Relaxed structures from a DFT study of interstitial H in amorphous In-Ga oxide (In:Ga = 3:1)

They can include metastable forms and reference structures, such as a clean host or a free molecule. Learned potentials proposed many of the starting structures, and made any amorphous part.

A periodic cell (Ga18HIn54O108, charge +1), relaxed in r2SCAN:
181
Lattice="13.2593 0 0 0 13.2593 0 0 0 13.2593" pbc="T T T"
O 1.595 7.695 0.101
In 4.971 10.41 0.078
O 9.763 12.441 0.124
In 4.597 1.181 0.304
Ga 5.38 4.472 0.431
In 3.487 7.045 0.507
In 8.499 10.615 0.511
O 1.429 2.372 0.608
O 0.179 4.856 0.735
O 0.196 13.239 0.724
O 11.401 6.842 0.818
Ga 1.864 4.127 0.923
O 5.36 6.239 0.859
O 7.205 4.078 1.018
In 11.61 11.647 0.97
O 10.328 9.741 1.093
Ga 1.511 11.869 1.12
O 3.142 13.203 1.1
O 10.136 4.482 1.18
O 8.721 6.712 1.278
In 6.812 7.584 1.305
O 11.661 1.963 1.355
O 4.726 3.022 1.428
O 0.088 10.593 1.476
O 6.109 0.481 1.579
O 8.699 1.11 1.905
O 4.619 10.582 2.078
In 6.98 2.307 2.213
Ga 8.471 4.995 2.159
In 0.258 1.631 2.292
In 12.018 5.224 2.251
In 10.354 8.041 2.3
O 7.803 11.21 2.38
O 2.46 4.611 2.602
O 3.244 7.406 2.573
In 10.266 2.377 2.787
Ga 2.935 0.163 2.905
In 5.896 12.021 2.876
O 11.03 12.319 2.897
O 6.197 8.417 3.042
O 1.684 12.067 3.021
O 0.192 6.488 3.221
In 8.953 12.697 3.229
O 2.266 1.823 3.275
O 8.579 3.506 3.302
Ga 1.99 6.278 3.325
In 3.88 3.26 3.532
O 12.078 3.491 3.464
In 4.125 9.048 3.525
In 0.223 10.4 3.55
O 10.686 6.248 3.6
O 7.627 5.878 3.78
O 11.674 8.974 3.758
O 6.017 2.487 4.001
O 4.346 13.084 4.012
O 12.892 0.941 4.223
O 1.951 9.354 4.222
O 4.956 4.904 4.349
O 8.831 8.255 4.267
O 10.057 1.054 4.422
Ga 6.974 7.611 4.518
O 7.039 12.854 4.455
H 0.465 0.55 4.559
Ga 11.445 12.903 4.702
In 12.338 7.067 4.891
In 10.136 9.763 4.925
In 6.872 4.191 4.961
O 2.369 6.245 5.139
O 4.631 10.39 5.065
O 12.638 11.494 5.126
O 9.559 11.725 5.097
Ga 12.65 3.467 5.188
O 1.208 3.277 5.343
In 9.285 6.17 5.262
O 5.157 7.716 5.289
Ga 4.202 6.156 5.415
In 5.79 1.064 5.535
In 3.358 11.941 5.54
O 3.992 2.357 5.636
O 1.835 0.181 5.802
Ga 2.247 1.927 6.003
O 8.729 4.078 6.039
O 12.872 5.206 6.026
Ga 1.642 9.029 5.995
In 9.471 2.035 6.132
O 13.173 8.475 6.133
In 7.753 11.93 6.231
O 7.473 6.747 6.305
O 11.42 2.943 6.441
O 10.822 6.859 6.458
O 11.467 0.038 6.705
O 7.664 0.784 6.741
In 1.629 4.883 6.712
O 1.904 10.845 6.725
In 5.126 9.338 6.83
O 7.181 9.995 6.815
O 4.889 12.835 6.762
O 6.329 3.226 6.867
In 0.344 12.399 6.862
O 10.305 9.785 6.967
O 3.92 5.334 7.077
O 3.024 8.461 7.089
In 11.418 5.017 7.61
O 2.334 2.832 7.681
In 4.444 3.381 7.672
In 11.834 8.618 7.883
In 10.816 11.689 7.99
Ga 7.074 6.917 8.111
In 7.927 3.739 8.208
O 8.721 11.894 8.233
In 11.739 1.628 8.315
O 9.57 1.983 8.251
O 12.814 11.183 8.348
O 5.459 7.851 8.366
In 8.581 9.687 8.445
O 0.371 0.656 8.526
O 1.615 5.827 8.534
In 3.441 6.905 8.489
O 4.384 10.533 8.51
Ga 4.606 12.389 8.506
O 9.595 4.87 8.613
O 0.493 8.724 8.699
In 2.188 9.978 8.693
In 8.087 0.65 8.931
O 12.349 3.572 8.89
O 6.741 5.331 9.02
O 11.717 6.676 9.084
O 8.458 7.669 9.146
O 3.016 12.911 9.207
In 2.132 1.549 9.422
O 10.62 9.718 9.436
O 5.975 13.217 9.512
O 4.239 2.591 9.596
O 11.175 13.079 9.689
O 7.189 2.478 9.823
In 0.432 7.043 9.787
O 2.94 8.418 10.038
O 6.995 9.888 9.996
O 4.106 5.732 10.091
In 9.894 6.136 10.162
In 13.148 12.205 10.183
In 4.971 8.99 10.353
O 1.561 10.817 10.515
Ga 5.488 1.595 10.564
Ga 5.866 5.714 10.623
In 12.927 3.916 10.8
O 1.591 2.956 10.859
In 6.728 11.724 10.909
O 8.31 13.11 10.899
In 2.819 4.538 11.031
O 6.217 7.411 11.144
O 0.883 5.613 11.242
O 1.195 0.244 11.252
In 7.988 8.483 11.335
O 4.744 10.988 11.29
In 10.132 12.227 11.308
In 2.965 12.269 11.334
O 12.994 8.279 11.521
In 11.165 9.318 11.457
O 4.075 0.767 11.616
O 9.192 10.27 11.707
O 12.375 2.152 11.812
In 7.698 3.413 11.821
O 8.652 5.292 11.764
O 9.898 7.563 11.767
O 5.768 4.346 11.853
O 11.325 4.974 11.867
O 11.969 11.297 11.88
In 1.879 9.238 11.989
O 6.39 1.704 12.305
O 9.164 2.135 12.45
Ga 0.554 1.298 12.608
O 4.047 8.689 12.571
In 13.148 6.639 12.9
In 10.909 3.03 12.985
Ga 9.952 5.996 13.05
O 6.81 11.846 12.987
O 3.196 4.894 13.093
O 2.489 11.007 13.051
In 7.993 0.469 13.185
O 7.023 9.125 13.229

A periodic cell (Ga18HIn54O108, charge +1), relaxed in HSE06:
181
Lattice="13.2593 0 0 0 13.2593 0 0 0 13.2593" pbc="T T T"
O 1.597 7.707 0.06
In 5.004 10.385 0.076
O 9.771 12.431 0.11
In 4.621 1.201 0.296
Ga 5.432 4.479 0.446
In 3.475 7.051 0.525
In 8.495 10.614 0.506
O 1.421 2.392 0.596
O 0.213 13.25 0.707
O 0.186 4.902 0.771
O 5.353 6.247 0.85
O 11.396 6.851 0.809
Ga 1.856 4.141 0.935
In 11.572 11.602 0.987
O 7.21 4.078 1.068
Ga 1.496 11.868 1.103
O 3.18 13.219 1.089
O 10.138 4.502 1.178
O 10.292 9.756 1.157
O 8.714 6.712 1.284
In 6.814 7.573 1.311
O 11.7 2.029 1.404
O 4.713 3.041 1.402
O 0.064 10.61 1.491
O 6.139 0.513 1.562
O 8.729 1.101 1.918
O 4.663 10.576 2.07
In 7.03 2.306 2.231
Ga 8.494 4.994 2.171
In 0.298 1.566 2.26
In 12.005 5.23 2.262
In 10.369 8.034 2.297
O 7.802 11.242 2.356
O 2.472 4.614 2.609
O 3.213 7.422 2.579
In 10.291 2.364 2.833
In 5.91 12.048 2.841
Ga 2.957 0.154 2.887
O 11.03 12.348 2.89
O 6.176 8.374 3.044
O 1.683 12.082 2.984
In 8.962 12.689 3.233
O 2.292 1.815 3.261
O 8.605 3.498 3.304
Ga 1.986 6.268 3.345
O 0.185 6.467 3.26
In 3.895 3.262 3.512
O 11.974 3.568 3.538
In 4.128 9.051 3.517
O 10.674 6.283 3.591
In 0.224 10.408 3.551
O 7.631 5.858 3.798
O 11.658 8.979 3.774
O 6.034 2.477 3.996
O 4.352 13.051 4.002
O 12.897 0.951 4.188
O 1.93 9.365 4.226
O 8.796 8.247 4.3
O 4.959 4.885 4.371
H 0.46 0.572 4.549
O 10.054 1.04 4.452
Ga 6.959 7.587 4.528
O 7.036 12.838 4.451
Ga 11.46 12.904 4.697
In 12.329 7.063 4.904
In 10.108 9.734 4.932
In 6.874 4.176 4.966
O 4.577 10.36 5.084
O 12.671 11.519 5.11
O 9.55 11.694 5.075
Ga 12.64 3.493 5.212
O 2.379 6.223 5.15
O 1.194 3.285 5.345
In 9.273 6.173 5.259
O 5.155 7.703 5.303
Ga 4.206 6.141 5.431
In 5.785 1.038 5.513
In 3.356 11.944 5.549
O 4 2.343 5.616
O 1.837 0.183 5.795
Ga 2.248 1.934 5.971
O 8.725 4.065 6.039
Ga 1.635 9.04 5.999
In 9.472 2.045 6.141
O 12.876 5.209 6.076
O 13.174 8.458 6.144
In 7.775 11.935 6.222
O 7.468 6.732 6.315
O 10.813 6.829 6.443
O 11.422 2.934 6.46
O 11.491 0.016 6.702
O 7.647 0.779 6.736
In 1.63 4.882 6.729
O 1.905 10.849 6.738
In 5.117 9.337 6.831
O 7.164 10.027 6.834
O 4.86 12.848 6.761
O 6.325 3.258 6.869
In 0.353 12.41 6.864
O 10.317 9.782 6.961
O 3.913 5.33 7.095
O 3.004 8.46 7.105
In 4.439 3.366 7.646
In 11.401 5.004 7.623
O 2.337 2.838 7.652
In 11.832 8.616 7.873
In 10.837 11.685 7.997
Ga 7.065 6.921 8.114
O 9.583 1.949 8.238
In 7.907 3.751 8.202
O 8.751 11.897 8.208
In 11.746 1.619 8.306
O 5.451 7.856 8.358
In 8.578 9.702 8.435
O 12.832 11.203 8.354
O 0.379 0.675 8.512
O 1.61 5.847 8.544
In 3.436 6.905 8.502
O 4.385 10.535 8.509
Ga 4.601 12.392 8.503
O 9.579 4.859 8.616
O 0.473 8.725 8.718
In 2.179 9.963 8.694
In 8.1 0.638 8.918
O 12.309 3.564 8.91
O 6.752 5.348 9.044
O 11.68 6.681 9.072
O 8.447 7.69 9.133
O 3.027 12.922 9.224
In 2.143 1.561 9.398
O 10.614 9.726 9.416
O 4.264 2.513 9.526
O 5.989 13.196 9.505
O 11.193 13.059 9.699
O 7.212 2.47 9.802
In 0.383 7.034 9.777
O 2.97 8.431 10.04
O 7.015 9.91 10.005
O 4.094 5.707 10.093
In 9.85 6.144 10.144
In 13.156 12.196 10.193
In 4.989 9.02 10.315
Ga 5.491 1.568 10.545
O 1.579 10.813 10.511
Ga 5.85 5.726 10.634
O 1.592 2.985 10.809
In 12.896 3.895 10.806
In 6.728 11.737 10.915
O 8.33 13.091 10.877
In 2.739 4.613 11.051
O 6.21 7.437 11.116
O 1.198 0.245 11.241
O 0.818 5.613 11.234
In 7.982 8.493 11.337
O 4.756 10.979 11.307
In 10.139 12.204 11.303
In 2.972 12.276 11.334
In 11.167 9.3 11.408
O 12.965 8.254 11.509
O 4.103 0.748 11.625
O 8.661 5.271 11.75
O 9.881 7.552 11.745
O 9.214 10.245 11.723
O 12.375 2.156 11.841
In 7.713 3.395 11.77
O 5.809 4.366 11.871
O 11.315 4.936 11.893
O 11.962 11.269 11.866
In 1.921 9.245 11.977
O 6.41 1.698 12.273
O 9.159 2.146 12.481
Ga 0.567 1.303 12.595
O 4.043 8.692 12.605
In 13.146 6.656 12.911
In 10.908 3.023 13.016
Ga 9.959 5.978 13.038
O 2.467 11.024 13.037
O 6.833 11.851 12.98
O 3.142 4.939 13.088
In 8.011 0.473 13.188
O 7.03 9.117 13.241

A periodic cell (Ga18HIn54O108, charge -1), relaxed in r2SCAN:
181
Lattice="13.2593 0 0 0 13.2593 0 0 0 13.2593" pbc="T T T"
In 4.9 10.446 0.047
O 1.596 7.727 0.124
O 9.745 12.412 0.12
In 4.337 1.299 0.344
O 2.106 2.333 0.341
Ga 5.378 4.552 0.362
In 3.493 7.083 0.536
In 8.455 10.625 0.464
O 0.22 13.243 0.542
O 0.261 4.757 0.766
O 11.464 6.812 0.828
Ga 1.973 4.055 0.932
O 7.227 4.137 0.901
O 5.385 6.297 0.883
In 11.569 11.392 0.852
O 10.267 9.698 1.084
Ga 1.536 11.928 1.057
O 10.138 4.499 1.176
O 8.754 6.745 1.23
In 6.852 7.63 1.299
O 3.117 13.115 1.253
O 4.797 3.112 1.418
O 5.965 0.539 1.52
O 11.672 2.085 1.507
O 0.154 10.623 1.49
O 8.661 1.157 1.82
In 6.917 2.338 2.094
Ga 8.448 5.035 2.088
O 4.651 10.564 2.056
In 12.073 5.161 2.296
In 10.387 8.024 2.307
O 7.806 11.273 2.325
In 12.845 0.616 2.43
O 2.59 4.637 2.567
O 3.235 7.452 2.603
O 11.208 12.455 2.735
In 5.879 12.091 2.801
In 10.191 2.495 2.872
Ga 2.835 0.237 3.034
O 6.232 8.435 3.04
O 1.272 12.462 2.982
In 8.974 12.756 3.131
O 8.442 3.548 3.22
O 0.247 6.476 3.203
Ga 2.04 6.236 3.337
In 4.041 3.335 3.522
In 4.179 9.059 3.522
O 2.515 1.923 3.581
O 10.755 6.352 3.589
In 0.135 10.513 3.613
O 7.682 5.926 3.748
O 11.693 9.091 3.693
O 11.659 3.757 3.759
O 6.059 2.474 3.96
O 4.313 12.969 3.983
O 8.85 8.294 4.207
O 2.001 9.631 4.198
O 9.848 1.068 4.386
O 12.529 1.14 4.37
O 5.073 4.951 4.354
O 7.045 12.865 4.415
Ga 7.02 7.62 4.513
In 6.973 4.171 4.923
In 12.43 7.029 4.91
In 10.145 9.752 4.916
Ga 11.282 13 4.931
O 9.586 11.739 4.95
Ga 12.605 2.884 5.076
O 2.428 6.19 5.138
O 4.733 10.341 5.066
In 9.352 6.16 5.227
O 12.556 11.643 5.206
O 1.107 3.321 5.29
O 5.208 7.709 5.292
Ga 4.254 6.151 5.438
In 5.835 1.064 5.513
In 3.512 11.879 5.618
Ga 2.303 1.965 5.671
O 4.13 2.38 5.712
O 2.202 0.172 5.919
Ga 1.671 9.14 5.948
O 8.822 4.094 5.965
O 13.189 8.618 5.999
In 9.487 1.987 6.219
O 12.953 5.431 6.22
In 7.776 11.963 6.202
O 7.555 6.795 6.288
O 10.827 7.01 6.41
O 11.411 2.971 6.499
H 0 1.151 6.57
In 1.593 4.822 6.739
O 1.922 10.896 6.733
O 10.93 0.165 6.79
O 7.683 0.801 6.751
In 5.184 9.326 6.837
O 7.238 9.999 6.767
In 0.47 12.641 6.794
O 5.147 12.716 6.755
O 6.416 3.296 6.865
O 10.316 9.858 6.94
O 3.03 8.487 7.037
O 3.996 5.36 7.098
O 2.351 2.884 7.557
In 4.479 3.374 7.619
In 11.446 5.005 7.556
In 11.807 8.564 7.768
In 10.865 11.694 8.042
Ga 7.136 6.929 8.086
In 7.971 3.751 8.227
O 8.714 11.899 8.244
In 11.786 1.671 8.278
O 12.916 11.409 8.283
O 9.529 2.098 8.354
In 3.445 6.93 8.444
O 5.499 7.853 8.355
In 8.588 9.725 8.419
O 9.579 5.008 8.491
O 4.395 10.539 8.489
Ga 4.664 12.397 8.487
O 1.668 5.822 8.583
O 0.435 8.757 8.642
In 2.133 10.021 8.666
In 8.111 0.665 8.946
O 0.337 0.765 8.874
O 12.268 3.617 8.956
O 6.797 5.365 9.018
O 11.722 6.706 9.075
O 8.493 7.716 9.139
O 3.062 12.949 9.145
In 2.203 1.635 9.32
O 10.676 9.759 9.369
O 4.279 2.558 9.544
O 6.002 13.232 9.524
In 0.44 7.064 9.747
O 11.157 13.07 9.746
O 7.186 2.498 9.847
O 2.919 8.456 9.992
O 7.002 9.896 9.976
O 4.125 5.814 10.087
In 9.938 6.125 10.139
In 13.194 12.344 10.207
In 4.971 8.987 10.323
O 1.547 10.842 10.507
Ga 5.525 1.624 10.592
Ga 5.885 5.748 10.583
O 1.652 3.03 10.765
In 12.97 3.921 10.813
In 6.724 11.724 10.889
O 8.306 13.111 10.918
In 2.826 4.631 11.027
O 6.234 7.436 11.133
O 0.891 5.65 11.249
O 4.744 10.973 11.247
O 1.322 0.256 11.333
In 8.016 8.478 11.302
In 11.213 9.285 11.34
In 10.13 12.206 11.315
In 3.008 12.275 11.252
O 13.042 8.268 11.51
O 4.17 0.719 11.642
O 8.697 5.312 11.731
O 9.947 7.568 11.737
O 9.223 10.25 11.67
In 7.727 3.446 11.84
O 5.777 4.387 11.803
O 11.365 4.978 11.894
O 11.973 11.237 11.9
O 12.559 2.246 11.99
In 1.876 9.243 11.965
O 6.404 1.789 12.337
O 9.231 2.143 12.388
O 4.037 8.69 12.539
Ga 0.809 1.41 12.652
In 13.2 6.595 12.927
In 10.955 3 13.042
Ga 10.018 5.992 13.03
O 2.537 11.014 13.031
O 6.785 11.856 12.965
In 7.969 0.498 13.119
O 3.255 4.984 13.084
O 7.03 9.131 13.184

A periodic cell (Ga18HIn54O108, charge -1), relaxed in HSE06:
181
Lattice="13.2593 0 0 0 13.2593 0 0 0 13.2593" pbc="T T T"
In 4.884 10.442 0.044
O 1.592 7.728 0.086
O 9.739 12.399 0.101
O 2.116 2.362 0.329
In 4.312 1.311 0.356
Ga 5.411 4.571 0.364
In 3.482 7.1 0.543
In 8.439 10.634 0.464
O 0.224 0.009 0.561
O 0.275 4.792 0.792
O 11.464 6.825 0.826
In 11.537 11.347 0.849
Ga 1.979 4.075 0.936
O 7.23 4.139 0.918
O 5.381 6.318 0.868
O 10.221 9.697 1.128
Ga 1.522 11.948 1.056
O 10.15 4.513 1.181
O 8.747 6.742 1.236
In 6.857 7.632 1.298
O 3.096 13.134 1.264
O 4.797 3.134 1.397
O 5.913 0.568 1.54
O 11.629 2.055 1.509
O 0.136 10.647 1.493
O 8.634 1.14 1.811
In 6.916 2.334 2.083
Ga 8.46 5.032 2.087
O 4.682 10.551 2.05
In 12.075 5.179 2.3
In 10.384 8.015 2.317
O 7.789 11.299 2.31
In 12.792 0.579 2.429
O 2.604 4.637 2.572
O 3.222 7.46 2.604
O 11.173 12.439 2.707
In 5.874 12.111 2.776
In 10.186 2.491 2.881
Ga 2.823 0.234 3.048
O 6.231 8.4 3.045
O 1.258 12.473 2.982
In 8.971 12.752 3.12
O 8.446 3.537 3.204
O 0.256 6.457 3.237
Ga 2.049 6.226 3.352
In 4.074 3.346 3.5
In 4.194 9.051 3.513
O 2.582 1.93 3.608
O 10.765 6.356 3.598
In 0.129 10.496 3.597
O 11.679 3.743 3.731
O 11.685 9.096 3.691
O 7.699 5.91 3.765
O 6.071 2.467 3.957
O 4.301 12.93 3.977
O 8.854 8.293 4.215
O 1.964 9.609 4.193
O 9.828 1.064 4.386
O 12.499 1.126 4.362
O 5.088 4.929 4.38
O 7.032 12.839 4.418
Ga 7.027 7.601 4.519
In 6.992 4.15 4.926
In 12.435 7.001 4.929
In 10.149 9.748 4.913
O 9.58 11.728 4.934
Ga 11.259 12.996 4.947
Ga 12.602 2.872 5.059
O 2.45 6.148 5.145
O 4.675 10.304 5.083
In 9.354 6.157 5.23
O 12.54 11.633 5.173
O 1.099 3.279 5.321
O 5.219 7.692 5.302
In 5.83 1.026 5.488
Ga 4.272 6.133 5.459
In 3.514 11.877 5.63
Ga 2.344 1.961 5.669
O 4.175 2.344 5.751
O 2.196 0.165 5.889
O 8.847 4.087 5.939
Ga 1.665 9.133 5.945
O 13.19 8.581 6.015
In 9.484 1.988 6.219
O 12.951 5.405 6.234
In 7.801 11.969 6.198
O 7.574 6.809 6.295
O 10.832 6.985 6.408
O 11.418 2.951 6.489
H 13.222 1.073 6.606
O 7.668 0.801 6.743
In 1.592 4.809 6.744
O 1.922 10.885 6.732
In 0.47 12.598 6.729
O 10.899 0.15 6.792
In 5.178 9.324 6.838
O 7.223 10.029 6.783
O 5.12 12.715 6.761
O 6.443 3.362 6.881
O 10.326 9.857 6.932
O 3.014 8.484 7.047
O 4.011 5.36 7.12
O 2.378 2.902 7.548
In 4.507 3.375 7.618
In 11.443 4.99 7.561
In 11.795 8.55 7.755
Ga 7.133 6.939 8.085
In 10.88 11.689 8.055
In 11.806 1.667 8.249
In 7.977 3.755 8.243
O 8.732 11.904 8.226
O 9.527 2.089 8.338
O 5.496 7.861 8.347
O 12.934 11.461 8.28
In 3.441 6.932 8.447
In 8.582 9.745 8.414
O 9.581 5.005 8.488
O 4.387 10.542 8.491
Ga 4.659 12.402 8.495
O 1.653 5.858 8.559
O 0.404 8.773 8.656
In 2.118 10.008 8.666
In 8.118 0.661 8.937
O 0.328 0.849 8.955
O 12.237 3.615 8.962
O 6.825 5.388 9.044
O 11.698 6.713 9.067
O 8.484 7.742 9.131
O 3.072 12.975 9.166
In 2.222 1.666 9.306
O 10.668 9.767 9.356
O 4.313 2.514 9.509
O 6.012 13.219 9.528
In 0.408 7.067 9.731
O 7.207 2.495 9.842
O 11.172 13.033 9.764
O 2.934 8.468 9.99
O 7.009 9.923 9.982
O 4.117 5.799 10.079
In 9.9 6.153 10.113
In 13.217 12.386 10.194
In 4.975 9.02 10.293
O 1.557 10.851 10.5
Ga 5.537 1.61 10.594
Ga 5.874 5.77 10.582
O 1.673 3.069 10.732
In 12.967 3.902 10.802
In 6.724 11.738 10.903
O 8.329 13.097 10.897
In 2.785 4.692 11.05
O 6.224 7.468 11.106
O 0.854 5.654 11.227
In 8.006 8.498 11.303
In 11.215 9.273 11.31
O 4.748 10.977 11.259
In 10.136 12.169 11.311
In 3.012 12.287 11.255
O 1.326 0.243 11.371
O 13.027 8.256 11.496
O 4.194 0.711 11.667
O 8.728 5.295 11.718
O 9.935 7.566 11.717
O 9.228 10.232 11.68
In 7.739 3.445 11.819
O 5.81 4.418 11.812
O 11.39 4.965 11.928
O 11.956 11.201 11.923
O 12.585 2.277 12.025
In 1.884 9.257 11.959
O 6.439 1.789 12.322
O 9.245 2.168 12.394
O 4.022 8.7 12.555
Ga 0.817 1.413 12.673
In 13.192 6.597 12.917
Ga 10.034 5.985 13.018
O 2.527 11.026 13.032
O 6.798 11.877 12.963
In 8.01 0.511 13.087
In 10.965 3.012 13.053
O 3.232 5.023 13.084
O 7.035 9.129 13.19

A periodic cell (Ga18HIn54O108, charge +1), relaxed in r2SCAN:
181
Lattice="13.2593 0 0 0 13.2593 0 0 0 13.2593" pbc="T T T"
O 1.608 7.725 0.142
In 4.922 10.459 0.056
O 9.755 12.422 0.135
O 2.139 2.362 0.236
In 4.322 1.322 0.338
Ga 5.384 4.564 0.376
O 0.236 0.028 0.513
In 3.52 7.105 0.534
In 8.444 10.635 0.491
O 0.283 4.741 0.762
O 11.466 6.806 0.824
Ga 1.996 4.045 0.947
O 7.228 4.131 0.908
O 5.404 6.31 0.89
In 11.544 11.401 0.864
Ga 1.513 11.949 1.017
O 10.249 9.716 1.13
O 10.136 4.482 1.188
O 8.764 6.746 1.228
O 3.1 13.124 1.235
In 6.867 7.641 1.314
O 4.791 3.128 1.445
O 0.14 10.637 1.444
O 5.937 0.559 1.536
O 11.659 2.067 1.499
O 8.643 1.167 1.85
In 6.893 2.347 2.115
Ga 8.45 5.038 2.09
O 4.636 10.611 2.065
In 12.069 5.155 2.266
In 10.399 8.011 2.308
O 7.781 11.314 2.344
In 12.837 0.637 2.438
O 2.586 4.64 2.598
O 3.275 7.474 2.602
In 10.17 2.5 2.849
In 5.842 12.135 2.839
O 11.209 12.491 2.769
Ga 2.78 0.206 3.003
O 6.265 8.486 3.046
O 1.23 12.461 2.959
O 2.421 2.019 3.172
O 8.428 3.555 3.245
O 0.253 6.468 3.173
In 8.957 12.775 3.163
Ga 2.05 6.281 3.298
In 4.199 9.1 3.529
In 4.065 3.381 3.561
O 10.761 6.334 3.592
In 0.162 10.456 3.553
O 11.677 3.728 3.719
O 7.698 5.953 3.743
O 11.727 9.058 3.681
H 1.771 2.385 3.826
O 6.035 2.502 3.99
O 4.224 13.061 4.011
O 1.998 9.593 4.183
O 8.889 8.303 4.258
O 9.907 1.073 4.416
O 12.642 1.142 4.447
O 5.093 4.998 4.372
O 7.006 12.899 4.446
Ga 7.038 7.656 4.514
In 6.986 4.213 4.92
In 12.444 6.955 4.897
In 10.216 9.788 4.899
Ga 11.346 12.989 4.88
O 9.609 11.764 4.975
Ga 12.62 2.973 5.084
O 2.423 6.22 5.11
O 4.694 10.419 5.079
O 12.566 11.556 5.147
O 1.22 3.146 5.22
In 9.358 6.204 5.234
O 5.208 7.762 5.278
Ga 4.255 6.208 5.426
In 5.857 1.144 5.592
In 3.445 11.948 5.643
O 4.034 2.409 5.68
O 1.973 0.198 5.867
Ga 1.67 9.107 5.931
O 8.812 4.1 5.998
O 12.922 5.156 6.044
O 13.216 8.498 6.027
Ga 2.305 1.94 6.117
In 9.499 2.045 6.192
In 7.795 11.955 6.185
O 7.537 6.783 6.279
O 10.895 6.89 6.445
O 11.462 2.877 6.528
In 1.619 4.869 6.658
O 1.9 10.882 6.718
O 11.34 0.049 6.801
O 7.719 0.786 6.752
O 6.393 3.226 6.843
In 5.163 9.354 6.83
O 7.22 10.023 6.777
In 0.364 12.497 6.801
O 5.007 12.856 6.779
O 10.337 9.807 6.932
O 3.031 8.492 7.033
O 3.966 5.372 7.064
In 11.475 4.959 7.566
O 2.34 2.963 7.679
In 4.513 3.456 7.694
In 11.816 8.519 7.778
Ga 7.105 6.929 8.078
In 10.876 11.64 8.068
In 7.964 3.739 8.226
O 8.761 11.899 8.218
O 9.556 2.024 8.318
O 5.478 7.858 8.342
In 11.729 1.639 8.385
In 3.423 6.93 8.448
In 8.584 9.705 8.41
O 12.914 11.294 8.353
O 0.401 0.752 8.45
O 9.605 4.932 8.522
O 1.601 5.882 8.47
O 4.387 10.551 8.485
Ga 4.656 12.403 8.51
O 0.43 8.75 8.663
In 2.134 9.997 8.661
In 8.097 0.648 8.941
O 12.278 3.579 8.977
O 6.751 5.34 8.973
O 11.736 6.661 9.078
O 8.479 7.688 9.123
O 3.043 12.931 9.151
In 2.168 1.582 9.389
O 10.649 9.736 9.375
O 4.275 2.528 9.544
O 6.009 13.217 9.533
O 7.197 2.49 9.831
In 0.447 7.064 9.765
O 11.226 13.095 9.757
O 4.108 5.706 10.012
O 2.926 8.435 9.995
O 7.013 9.89 9.971
In 9.918 6.128 10.121
In 13.194 12.256 10.209
In 4.971 8.999 10.318
O 1.567 10.825 10.511
Ga 5.521 1.605 10.595
Ga 5.862 5.735 10.563
O 1.624 3.029 10.753
In 12.963 3.961 10.828
In 6.749 11.712 10.901
O 8.328 13.106 10.905
In 2.851 4.581 11.087
O 6.217 7.424 11.108
O 1.271 0.307 11.19
O 0.932 5.653 11.248
In 8.004 8.477 11.311
In 11.201 9.275 11.35
O 4.76 10.983 11.251
In 10.143 12.219 11.328
In 3.004 12.27 11.254
O 13.036 8.263 11.525
O 4.127 0.731 11.635
O 8.702 5.299 11.726
O 9.933 7.562 11.729
O 9.223 10.256 11.695
In 7.717 3.445 11.846
O 5.766 4.389 11.807
O 11.375 4.981 11.919
O 11.973 11.236 11.886
O 12.537 2.248 11.954
In 1.877 9.238 11.981
O 6.39 1.777 12.326
O 9.214 2.136 12.403
O 4.038 8.714 12.54
Ga 0.804 1.434 12.597
In 13.216 6.591 12.936
In 10.948 2.995 13.031
Ga 10.016 5.991 13.022
O 2.523 11.034 13.011
O 6.797 11.876 12.973
In 7.964 0.503 13.135
O 3.28 4.994 13.114
O 7.016 9.142 13.187
